Relaxed structures from a DFT study of AlEt3 adsorbed on hydroxylated monoclinic HfO2(-111), with 2.3 terminal OH and 2.3 bridging OH per nm²

They can include metastable forms and reference structures, such as a clean host or a free molecule. Learned potentials proposed many of the starting structures, and made any amorphous part.

A slab (AlC6H27Hf36O78), relaxed in r2SCAN+rVV10 with the first 45 atoms held:
148
Lattice="11.8704 0 0 -4.9449 11.0328 0 0 0 32" pbc="T T F"
H 5.751 0.775 5.004
H 0.148 4.439 5
H 6.411 8.122 5.001
O 6.536 0.742 5.556
O 0.933 4.409 5.553
O 7.196 8.091 5.554
H 7.313 2.317 5.789
H 1.708 5.995 5.787
H -3.897 9.674 5.787
O 7.827 3.063 6.194
O 2.221 6.74 6.193
O -3.384 10.418 6.194
O 10.59 0.437 6.717
O 4.985 4.115 6.717
O -0.62 7.793 6.717
O 4.18 0.523 6.891
O -1.425 4.201 6.891
O 4.84 7.878 6.891
O 1.743 1.992 7.309
Hf 9.5 2.307 7.263
O 8.008 5.67 7.308
Hf 3.895 5.984 7.263
O 2.403 9.348 7.307
Hf -1.71 9.662 7.263
Hf 6.26 0.164 7.485
O 8.253 0.694 7.528
Hf 3.756 2.563 7.468
Hf 0.655 3.841 7.484
O 2.648 4.372 7.528
Hf -1.849 6.241 7.467
Hf 6.92 7.519 7.484
O -2.957 8.05 7.527
Hf 4.416 9.918 7.467
Hf 0.508 0.409 7.787
Hf 6.774 4.087 7.787
Hf 1.168 7.764 7.787
O 5.817 2.115 8.188
O 0.213 5.793 8.187
O 6.478 9.47 8.187
O -0.555 2.245 8.378
O 5.71 5.923 8.378
O 0.104 9.6 8.378
O 8.502 3.201 8.729
O 2.897 6.879 8.728
O -2.708 10.556 8.728
O 3.703 2.766 9.435
O -1.906 6.452 9.434
O 4.361 10.113 9.433
O 6.615 0.164 9.793
O 1.005 3.825 9.789
O 7.279 7.504 9.791
O 0.203 0.297 9.938
O 6.471 3.968 9.94
O 0.86 7.659 9.945
Hf 5.485 1.978 10.292
Hf -0.116 5.664 10.302
Hf 6.161 9.326 10.293
Hf -0.273 2.276 10.544
Hf 5.998 5.954 10.546
O 4.217 0.418 10.596
O -1.385 4.088 10.599
O 4.89 7.767 10.618
Hf 0.389 9.642 10.583
O 9.611 1.679 10.673
Hf 8.518 3.504 10.742
O 4.022 5.356 10.672
O -1.579 9.038 10.707
Hf 2.905 7.177 10.752
Hf -2.693 10.854 10.757
Hf 8.364 0.101 10.974
Hf 2.754 3.801 10.977
Hf -2.84 7.464 11
O 1.76 1.799 11.347
O 8.03 5.468 11.347
O 2.432 9.153 11.342
O 7.226 1.95 11.549
O 1.633 5.633 11.492
O -3.965 9.308 11.509
O 5.216 10.361 11.835
O 4.562 2.992 11.858
O -1.077 6.648 11.862
O -0.307 2.525 12.579
O 5.975 6.184 12.579
O 0.411 9.98 12.6
O 8.808 3.521 12.894
O 3.214 7.202 12.913
O -2.407 10.916 12.946
O 2.415 3.677 13.055
O -3.211 7.306 13.091
O 3.101 11.015 13.078
Hf 1.462 1.695 13.495
Hf 7.735 5.359 13.511
Hf 2.106 9.043 13.507
Hf 7.599 1.936 13.705
O 6.254 8.742 13.707
Hf 4.497 3.234 13.816
O -0.008 5.051 13.759
Hf 1.987 5.603 13.783
Hf -1.124 6.873 13.85
Hf -3.611 9.285 13.775
Hf 5.163 10.551 13.795
O 5.623 1.401 13.89
O 0.903 7.429 13.897
O 0.231 0.1 14.002
O 6.538 3.753 14.048
Hf 5.005 7.15 14.032
Hf -1.265 3.472 14.052
O -1.548 8.9 14.245
Hf -0.629 10.846 14.157
O 9.598 1.585 14.449
O 4.063 5.244 14.404
O 3.248 1.743 14.525
O -2.36 5.298 14.576
O 3.932 9.025 14.566
O 0.41 2.709 15.105
O 6.683 6.394 15.096
O 1.091 9.928 15.111
H 0.927 3.455 15.505
H 7.201 7.143 15.493
H 6.857 0.24 15.689
O 1.718 5.033 15.722
O -3.903 8.71 15.703
O 7.36 1.105 15.783
H -2.167 10.959 16.038
H 0.121 6.799 16.121
H 8.201 0.914 16.213
H 2.514 4.996 16.259
H -1.523 7.483 16.258
H -3.159 8.711 16.31
Al 0.247 9.354 16.626
C -0.511 7.492 16.698
C -1.284 10.776 16.673
H 4.731 1.663 16.786
H 3.305 9.059 17.067
C 4.043 1.056 17.381
H -1.752 10.114 17.424
H 3.17 1.674 17.605
H 2.482 7.746 17.886
C 2.745 8.806 17.973
H -1.058 5.89 18.107
C -0.631 6.897 18.11
C 1.493 9.688 18.124
H 1.795 10.74 18.201
H 4.557 0.845 18.32
H 0.347 6.835 18.59
H -1.262 7.516 18.755
H 3.438 8.892 18.817
H 1.005 9.463 19.081

A slab (AlC6H27Hf36O78), relaxed in r2SCAN+rVV10 with the first 45 atoms held:
148
Lattice="11.8704 0 0 -4.9449 11.0328 0 0 0 32" pbc="T T F"
H 5.751 0.775 5.004
H 0.148 4.439 5
H 6.411 8.122 5.001
O 6.536 0.742 5.556
O 0.933 4.409 5.553
O 7.196 8.091 5.554
H 7.313 2.317 5.789
H 1.708 5.995 5.787
H -3.897 9.674 5.787
O 7.827 3.063 6.194
O 2.221 6.74 6.193
O -3.384 10.418 6.194
O 10.59 0.437 6.717
O 4.985 4.115 6.717
O -0.62 7.793 6.717
O 4.18 0.523 6.891
O -1.425 4.201 6.891
O 4.84 7.878 6.891
O 1.743 1.992 7.309
Hf 9.5 2.307 7.263
O 8.008 5.67 7.308
Hf 3.895 5.984 7.263
O 2.403 9.348 7.307
Hf -1.71 9.662 7.263
Hf 6.26 0.164 7.485
O 8.253 0.694 7.528
Hf 3.756 2.563 7.468
Hf 0.655 3.841 7.484
O 2.648 4.372 7.528
Hf -1.849 6.241 7.467
Hf 6.92 7.519 7.484
O -2.957 8.05 7.527
Hf 4.416 9.918 7.467
Hf 0.508 0.409 7.787
Hf 6.774 4.087 7.787
Hf 1.168 7.764 7.787
O 5.817 2.115 8.188
O 0.213 5.793 8.187
O 6.478 9.47 8.187
O -0.555 2.245 8.378
O 5.71 5.923 8.378
O 0.104 9.6 8.378
O 8.502 3.201 8.729
O 2.897 6.879 8.728
O -2.708 10.556 8.728
O 3.698 2.762 9.43
O -1.908 6.449 9.44
O 4.365 10.123 9.434
O 6.609 0.145 9.793
O 1.005 3.828 9.785
O 7.286 7.511 9.801
O 0.208 0.292 9.942
O 6.472 3.98 9.936
O 0.86 7.66 9.947
Hf 5.495 1.976 10.291
Hf -0.122 5.664 10.315
Hf 6.151 9.33 10.288
Hf -0.267 2.278 10.539
Hf 6.001 5.961 10.541
O 4.222 0.414 10.611
O -1.384 4.085 10.608
O 4.885 7.771 10.598
Hf 0.383 9.636 10.598
O 9.628 1.671 10.675
O 4.026 5.365 10.674
Hf 2.903 7.179 10.745
O -1.597 9.035 10.697
Hf -2.684 10.86 10.748
Hf 8.513 3.484 10.75
Hf 8.357 0.117 10.981
Hf 2.757 3.805 10.966
Hf -2.821 7.446 11.012
O 1.771 1.796 11.344
O 2.431 9.158 11.344
O 8.037 5.462 11.359
O 7.23 1.946 11.499
O 1.634 5.636 11.495
O -3.977 9.309 11.537
O 4.555 3.01 11.831
O -1.067 6.651 11.883
O 5.212 10.331 11.855
O -0.284 2.536 12.568
O 6.004 6.256 12.573
O 0.353 9.881 12.626
O 8.802 3.494 12.909
O 3.217 7.197 12.901
O -2.387 10.902 12.942
O 2.424 3.682 13.047
O -3.178 7.329 13.128
O 3.093 11.027 13.074
Hf 1.469 1.702 13.493
Hf 7.745 5.337 13.492
Hf 2.108 9.036 13.482
Hf -3.63 9.323 13.688
O 5.591 1.411 13.785
Hf 7.585 1.92 13.814
Hf 4.495 3.24 13.786
O -0.007 5.046 13.759
Hf 1.986 5.604 13.783
Hf 5.136 10.573 13.811
Hf -1.108 6.847 13.926
O 6.282 8.764 13.861
O 0.239 0.103 13.984
Hf -1.264 3.447 14.042
O 6.509 3.779 13.98
Hf 4.993 7.148 14.03
O 0.912 7.431 13.96
Hf -0.616 10.892 14.201
O 9.666 1.555 14.421
O 4.07 5.266 14.4
O -1.587 8.921 14.419
O 3.247 1.747 14.525
O 9.5 5.271 14.572
O 3.925 9.012 14.553
O 0.418 2.697 15.095
O 6.677 6.343 15.113
O 1.184 10.046 15.06
H 0.944 3.444 15.493
H 7.244 6.997 15.547
H 1.682 10.754 15.532
O 1.736 4.953 15.699
O 7.324 1.372 15.755
O -3.608 8.88 15.762
H -0.349 6.222 15.93
H 2.524 4.93 16.248
H 4.697 0.56 16.283
H 8.112 1.369 16.303
Al -1.81 8.844 16.375
H 7.602 9.097 16.425
C -0.711 7.075 16.535
H 1.305 7.911 16.522
C -1.034 10.885 16.62
H 1.817 0.56 16.807
H 3.017 1.777 17.155
C 0.576 7.549 17.248
C 2.799 0.714 17.263
H -1.35 6.55 17.255
H -0.44 10.399 17.41
H 1.038 6.741 17.82
H 0.391 8.369 17.945
H 2.697 0.501 18.326
H -3.081 7.827 18.306
C -2.533 8.784 18.27
H -3.319 9.55 18.348
C -1.664 8.88 19.524
H -1.038 9.78 19.52
H -0.988 8.027 19.612
H -2.251 8.913 20.448

A slab (AlC6H27Hf36O78), relaxed in r2SCAN+rVV10 with the first 45 atoms held:
148
Lattice="11.8704 0 0 -4.9449 11.0328 0 0 0 32" pbc="T T F"
H 5.751 0.775 5.004
H 0.148 4.439 5
H 6.411 8.122 5.001
O 6.536 0.742 5.556
O 0.933 4.409 5.553
O 7.196 8.091 5.554
H 7.313 2.317 5.789
H 1.708 5.995 5.787
H -3.897 9.674 5.787
O 7.827 3.063 6.194
O 2.221 6.74 6.193
O -3.384 10.418 6.194
O 10.59 0.437 6.717
O 4.985 4.115 6.717
O -0.62 7.793 6.717
O 4.18 0.523 6.891
O -1.425 4.201 6.891
O 4.84 7.878 6.891
O 1.743 1.992 7.309
Hf 9.5 2.307 7.263
O 8.008 5.67 7.308
Hf 3.895 5.984 7.263
O 2.403 9.348 7.307
Hf -1.71 9.662 7.263
Hf 6.26 0.164 7.485
O 8.253 0.694 7.528
Hf 3.756 2.563 7.468
Hf 0.655 3.841 7.484
O 2.648 4.372 7.528
Hf -1.849 6.241 7.467
Hf 6.92 7.519 7.484
O -2.957 8.05 7.527
Hf 4.416 9.918 7.467
Hf 0.508 0.409 7.787
Hf 6.774 4.087 7.787
Hf 1.168 7.764 7.787
O 5.817 2.115 8.188
O 0.213 5.793 8.187
O 6.478 9.47 8.187
O -0.555 2.245 8.378
O 5.71 5.923 8.378
O 0.104 9.6 8.378
O 8.502 3.201 8.729
O 2.897 6.879 8.728
O -2.708 10.556 8.728
O 3.696 2.768 9.431
O -1.903 6.453 9.443
O 4.362 10.12 9.431
O 6.614 0.146 9.779
O 1.006 3.837 9.794
O 7.281 7.501 9.8
O 0.205 0.297 9.939
O 6.468 3.982 9.939
O 0.866 7.652 9.944
Hf 5.493 1.974 10.289
Hf -0.129 5.666 10.313
Hf 6.16 9.33 10.295
Hf -0.269 2.28 10.542
Hf 0.393 9.631 10.544
O 4.222 0.412 10.602
O -1.384 4.09 10.611
Hf 5.997 5.96 10.562
O 4.885 7.77 10.604
O 9.629 1.683 10.676
O 4.015 5.36 10.681
Hf 2.915 7.18 10.746
O -1.579 9.03 10.691
Hf -2.697 10.845 10.749
Hf 8.506 3.496 10.752
Hf 8.363 0.123 10.975
Hf 2.755 3.791 10.977
Hf -2.836 7.463 11.018
O 1.768 1.794 11.343
O 2.436 9.151 11.348
O 8.029 5.471 11.364
O 7.232 1.951 11.49
O 1.632 5.635 11.527
O -3.969 9.302 11.513
O 4.542 2.998 11.835
O 5.213 10.361 11.839
O -1.062 6.644 11.898
O -0.268 2.559 12.576
O 5.972 6.229 12.596
O 0.392 9.918 12.565
O 8.801 3.504 12.906
O 3.225 7.208 12.922
O -2.406 10.898 12.912
O 2.408 3.654 13.082
O -3.181 7.334 13.117
O 3.09 11.031 13.066
Hf 1.479 1.678 13.495
Hf 7.723 5.354 13.507
Hf 2.134 9.051 13.495
O 5.6 1.391 13.73
Hf 1.994 5.629 13.728
Hf 7.591 1.925 13.805
Hf 4.5 3.201 13.793
O 6.253 8.751 13.756
Hf -3.619 9.29 13.808
Hf 5.155 10.58 13.8
O 0.026 5.067 13.856
Hf -1.124 6.895 13.911
O 0.915 7.457 13.933
O 0.242 0.101 13.979
Hf -1.271 3.463 14.034
O 6.505 3.766 14
Hf -0.599 10.832 14.027
Hf 5.012 7.172 14.094
O 9.668 1.575 14.409
O 4.048 5.202 14.363
O -1.55 8.953 14.374
O -2.365 5.289 14.549
O 3.921 9.053 14.539
O 3.261 1.67 14.574
O 0.404 2.661 15.109
O 6.708 6.383 15.101
O 1.071 10.066 15.087
H 7.213 7.127 15.52
H 1.587 10.807 15.504
H 0.901 3.298 15.644
O 7.303 1.321 15.723
O -3.905 8.723 15.734
O 1.939 5.308 15.859
H 2.865 5.063 16.004
H -0.597 5.966 16.001
H -0.337 7.761 16.104
H 8.072 1.286 16.298
H 4.246 6.67 16.276
H -3.141 8.681 16.316
C -0.456 6.828 16.672
H 2.462 8.574 16.701
H 4.885 8.183 16.977
C 4.184 7.356 17.145
H -2.616 6.824 17.153
Al 1.371 6.339 17.351
C 2.742 7.791 17.415
C -1.637 6.906 17.64
H 1.248 3.138 17.794
H -0.342 3.868 17.98
H 4.601 6.747 17.952
H -1.619 7.844 18.201
H -1.595 6.103 18.381
H 2.714 8.283 18.396
C 0.623 3.719 18.481
C 1.29 5.051 18.853
H 0.43 3.071 19.342
H 2.284 4.851 19.275
H 0.732 5.516 19.677

A slab (AlC6H27Hf36O78), relaxed in r2SCAN+rVV10 with the first 45 atoms held:
148
Lattice="11.8704 0 0 -4.9449 11.0328 0 0 0 32" pbc="T T F"
H 5.751 0.775 5.004
H 0.148 4.439 5
H 6.411 8.122 5.001
O 6.536 0.742 5.556
O 0.933 4.409 5.553
O 7.196 8.091 5.554
H 7.313 2.317 5.789
H 1.708 5.995 5.787
H -3.897 9.674 5.787
O 7.827 3.063 6.194
O 2.221 6.74 6.193
O -3.384 10.418 6.194
O 10.59 0.437 6.717
O 4.985 4.115 6.717
O -0.62 7.793 6.717
O 4.18 0.523 6.891
O -1.425 4.201 6.891
O 4.84 7.878 6.891
O 1.743 1.992 7.309
Hf 9.5 2.307 7.263
O 8.008 5.67 7.308
Hf 3.895 5.984 7.263
O 2.403 9.348 7.307
Hf -1.71 9.662 7.263
Hf 6.26 0.164 7.485
O 8.253 0.694 7.528
Hf 3.756 2.563 7.468
Hf 0.655 3.841 7.484
O 2.648 4.372 7.528
Hf -1.849 6.241 7.467
Hf 6.92 7.519 7.484
O -2.957 8.05 7.527
Hf 4.416 9.918 7.467
Hf 0.508 0.409 7.787
Hf 6.774 4.087 7.787
Hf 1.168 7.764 7.787
O 5.817 2.115 8.188
O 0.213 5.793 8.187
O 6.478 9.47 8.187
O -0.555 2.245 8.378
O 5.71 5.923 8.378
O 0.104 9.6 8.378
O 8.502 3.201 8.729
O 2.897 6.879 8.728
O -2.708 10.556 8.728
O 3.699 2.774 9.432
O -1.898 6.451 9.446
O 4.37 10.14 9.424
O 6.615 0.169 9.776
O 1.013 3.85 9.809
O 7.286 7.494 9.8
O 0.202 0.298 9.942
O 6.466 3.983 9.94
O 0.858 7.645 9.95
Hf 5.496 1.981 10.283
Hf -0.12 5.665 10.315
Hf 6.162 9.326 10.287
Hf 0.392 9.641 10.533
O 4.216 0.408 10.577
Hf -0.266 2.291 10.566
O -1.383 4.089 10.584
Hf 5.978 5.965 10.578
O 4.879 7.771 10.554
O 9.642 1.697 10.712
O 4.002 5.358 10.677
Hf 2.913 7.192 10.733
O -1.574 9.01 10.708
Hf -2.698 10.831 10.747
Hf 8.517 3.51 10.76
Hf 8.368 0.135 10.961
Hf 2.756 3.793 10.996
Hf -2.844 7.45 11.016
O 1.764 1.781 11.327
O 2.434 9.18 11.301
O 8.004 5.471 11.371
O 7.248 1.979 11.502
O -3.976 9.288 11.516
O 1.632 5.642 11.574
O 4.531 2.965 11.831
O 5.209 10.343 11.824
O -1.087 6.568 11.919
O 0.406 9.957 12.545
O -0.238 2.636 12.619
O 5.942 6.244 12.612
O 3.257 7.27 12.831
O -2.397 10.865 12.899
O 8.042 0.009 13.044
O 8.859 3.582 12.973
O 2.384 3.634 13.088
O -3.177 7.324 13.119
Hf 2.158 9.083 13.444
Hf 1.512 1.658 13.459
Hf 7.633 5.391 13.492
O 5.639 1.365 13.749
Hf 2.056 5.689 13.733
O 0.885 7.506 13.748
Hf 7.62 1.939 13.8
Hf 4.497 3.157 13.785
O 6.215 8.726 13.798
Hf -3.656 9.263 13.809
Hf 5.167 10.562 13.78
Hf -1.087 6.95 13.902
O 0.252 0.078 13.97
O 6.511 3.756 13.992
Hf -0.586 10.821 14.027
O 0.078 5.119 14.134
Hf -1.233 3.453 14.159
O 4.078 5.115 14.173
Hf 4.858 7.152 14.193
O 9.697 1.556 14.383
O -1.54 8.939 14.39
O 3.279 1.61 14.567
O 3.901 9.113 14.566
O 9.424 5.375 14.694
O 0.536 2.596 15.075
O 6.623 6.388 15.119
O 1.086 10.022 15.09
O 2.953 6.744 15.425
H 7.136 7.133 15.524
H 1.607 10.761 15.496
O 7.346 1.335 15.722
O 7.971 8.696 15.743
H 0.546 2.171 15.935
H 0.089 7.204 15.922
H 2.515 7.484 15.861
H 8.13 1.305 16.276
H 10.369 2.604 16.313
H -3.125 8.635 16.309
Al -2.116 5.458 16.49
C -0.633 6.847 16.673
C -1.549 3.53 16.903
H 6.669 4.648 16.908
H -1.333 8.888 16.962
H 0.026 6.166 17.237
H 0.573 3.812 17.396
H 9.401 3.328 17.47
H 7.871 6.819 17.61
C -0.964 8.055 17.566
C 8.299 5.824 17.775
C -0.364 3.534 17.886
C 7.165 4.792 17.87
H -0.083 8.433 18.093
H 7.528 3.813 18.196
H -1.721 7.822 18.316
H -0.215 2.566 18.376
H 6.396 5.091 18.588
H -0.523 4.262 18.686
H 8.786 5.901 18.76

The free adsorbate (AlC6H15), relaxed in r2SCAN+rVV10:
22
AlC6H15
Al -0.195 0.104 -0.36
C -1.166 2.905 -0.075
C -1.556 1.504 -0.56
H -1.973 3.633 -0.199
H -0.894 2.903 0.983
H -0.3 3.29 -0.618
H -1.861 1.542 -1.615
H -2.464 1.166 -0.039
C 2.611 -0.555 0.387
C 1.539 0.54 0.45
H 2.864 -0.808 -0.646
H 3.54 -0.263 0.883
H 2.271 -1.479 0.859
H 1.354 0.819 1.498
H 1.919 1.467 0
C -0.919 -2.577 0.436
C -0.591 -1.762 -0.831
H -0.098 -2.556 1.157
H -1.804 -2.191 0.949
H -1.118 -3.629 0.213
H -1.427 -1.831 -1.535
H 0.267 -2.221 -1.337
